Relaxed point defects in GeTe (Pnma)

Each is one defect in a periodic cell, named by the atoms that it adds and removes. Nearby atoms may have rearranged, and its site needn't be the most stable one. Unless it was free, the lattice is the bulk crystal's, which may come from another functional.

F in place of one Te atom (FGe24Te23, charge -2, atomic moments summing to 0.6 μB), relaxed in HSE06:
48
Lattice="0 -4.1399 -9.2706 0 -12.4198 0 -11.8155 0 -4.6353" pbc="T T T"
Ge -10.465 -15.483 -12.39
Ge -10.34 -11.323 -12.42
Ge -10.4 -7.186 -12.374
Ge -7.393 -13.434 -11.121
Ge -7.411 -5.314 -10.873
Ge -7.368 -9.328 -10.583
Te -10.198 -13.423 -10.54
Te -10.27 -9.342 -10.453
Te -10.258 -5.15 -10.485
Te -4.466 -13.461 -10.259
Te -4.344 -9.35 -10.188
Te -4.412 -5.213 -10.047
F -7.461 -15.225 -9.446
Te -7.379 -7.397 -8.364
Ge -4.482 -11.469 -8.313
Ge -4.569 -7.387 -8.264
Te -7.361 -11.6 -8.121
Ge -4.706 -3.362 -7.954
Te -1.495 -15.513 -7.755
Ge -10.405 -11.358 -7.775
Te -1.438 -11.376 -7.783
Ge -10.379 -7.162 -7.734
Te -1.463 -7.237 -7.728
Ge -7.32 -3.376 -7.665
Ge -10.015 -3.147 -7.596
Ge -7.431 -9.409 -6.186
Ge -7.421 -13.603 -6.119
Te -10.28 -9.319 -5.875
Ge -1.486 -13.476 -5.836
Ge -1.528 -9.342 -5.84
Te -10.176 -5.219 -5.755
Ge -1.612 -5.174 -5.804
Te -10.254 -1.077 -5.76
Te -4.437 -5.121 -5.59
Te -4.342 -13.483 -5.511
Te -4.381 -9.365 -5.525
Te -7.361 -11.455 -3.691
Te -7.384 -7.283 -3.725
Ge -4.525 -11.456 -3.617
Ge -4.356 -3.163 -3.585
Ge -4.599 -7.392 -3.54
Te -7.34 -3.23 -3.423
Te -1.453 -7.256 -3.151
Te -1.367 -3.086 -3.174
Te -1.469 -11.395 -3.095
Ge -1.624 -9.327 -1.201
Ge -1.314 -5.204 -1.25
Ge -1.543 -1.096 -1.199

F in place of one Te atom (FGe24Te23, charge -3), relaxed in HSE06:
48
Lattice="0 -4.1399 -9.2706 0 -12.4198 0 -11.8155 0 -4.6353" pbc="T T T"
Ge -10.289 -11.112 -12.673
Ge -10.391 -7.062 -12.569
Ge -10.418 -15.402 -12.386
Ge -7.401 -9.157 -10.79
Te -10.24 -9.143 -10.691
Te -10.262 -5.097 -10.581
Te -4.378 -5.069 -10.548
Te -10.152 -13.467 -10.423
Te -4.46 -13.35 -10.425
Te -4.352 -9.251 -10.428
Ge -7.484 -4.833 -10.409
Te -7.368 -7.072 -8.67
Ge -4.596 -7.133 -8.577
Ge -4.738 -3.02 -8.587
Ge -7.362 -2.904 -8.582
Ge -4.515 -11.349 -8.45
Te -7.34 -11.325 -8.295
Ge -10.018 -2.746 -8.247
Te -1.381 -11.335 -7.862
Ge -10.469 -11.182 -7.904
Te -1.434 -7.167 -7.871
Te -1.475 -15.502 -7.812
Ge -10.413 -7.16 -7.693
F -7.319 -4.109 -7.117
Ge -7.385 -13.456 -6.506
Te -10.211 -13.318 -6.14
Ge -7.456 -9.47 -6.007
Ge -1.368 -13.482 -5.906
Te -10.275 -9.278 -5.879
Ge -1.564 -9.3 -5.948
Ge -1.583 -5.179 -5.892
Te -4.31 -13.43 -5.787
Te -4.378 -9.24 -5.804
Te -10.229 -5.239 -5.679
Te -4.412 -5.162 -5.746
Ge -7.411 -5.514 -5.371
Te -7.389 -11.482 -4.084
Ge -4.638 -11.404 -3.923
Ge -4.566 -7.258 -3.776
Ge -4.436 -3.102 -3.818
Te -7.321 -3.263 -3.726
Te -7.309 -7.485 -3.366
Te -1.37 -3.048 -3.266
Te -1.463 -11.294 -3.232
Te -1.439 -7.214 -3.147
Ge -1.528 -1.035 -1.361
Ge -1.504 -5.113 -1.295
Ge -1.661 -9.31 -1.212

One Ge vacancy (Ge31Te32), relaxed in r2SCAN+D4:
63
Lattice="0 8.2447 9.4126 0 8.2447 -9.4126 -11.8344 -24.734 0" pbc="T T T"
Te -10.072 -13.447 -7.174
Te -1.674 5.151 -7.01
Ge -7.391 -9.258 -6.575
Ge -7.391 -5.17 -6.575
Ge -1.517 3.091 -5.158
Ge -1.51 7.227 -5.182
Te -7.545 -11.313 -4.734
Te -7.588 -7.214 -4.718
Te -4.202 -1.033 -4.636
Te -4.202 3.095 -4.636
Ge -10.231 -11.383 -4.381
Ge -10.241 -15.459 -4.325
Ge -4.361 -3.095 -2.793
Ge -4.377 1.031 -2.795
Te -10.151 -17.521 -2.48
Te -10.151 -13.397 -2.48
Te -10.204 -9.309 -2.489
Te -1.695 1.031 -2.269
Te -1.681 5.16 -2.28
Te -1.679 9.275 -2.281
Ge -7.482 -13.371 -1.936
Ge -7.482 -1.057 -1.936
Ge -7.587 -9.167 -1.778
Ge -7.587 -5.262 -1.778
Ge -1.547 -1.04 -0.431
Ge -1.547 3.101 -0.431
Ge -1.567 7.218 -0.433
Ge -1.567 11.333 -0.433
Te -7.62 -15.459 -0.112
Te -7.651 -11.324 -0.076
Te -7.651 -3.104 -0.076
Te -8.038 -7.214 0.062
Te -4.261 -5.163 0.058
Te -4.239 -1.034 0.064
Te -4.239 3.095 0.064
Te -4.261 7.225 0.058
Ge -10.337 -19.609 0.537
Ge -10.293 -15.459 0.473
Ge -10.337 -11.308 0.537
Ge -4.38 -7.214 1.91
Ge -4.369 -3.099 1.902
Ge -4.354 1.031 1.913
Ge -4.369 5.16 1.902
Te -10.072 -9.225 2.239
Te -10.083 -17.502 2.319
Te -10.083 -13.415 2.319
Te -1.662 1.031 2.375
Te -1.674 5.155 2.403
Te -1.679 9.275 2.41
Ge -7.436 -9.296 2.801
Ge -7.436 -5.132 2.801
Ge -1.51 3.079 4.23
Ge -1.517 7.215 4.255
Te -7.559 -7.214 4.629
Te -7.545 -11.36 4.678
Te -4.197 -1.028 4.772
Te -4.197 3.089 4.772
Ge -10.231 -11.289 5.032
Ge -10.284 -15.459 5.128
Ge -4.361 -3.088 6.62
Ge -4.361 1.031 6.618
Te -10.204 -13.364 6.924
Te -1.681 5.145 7.132
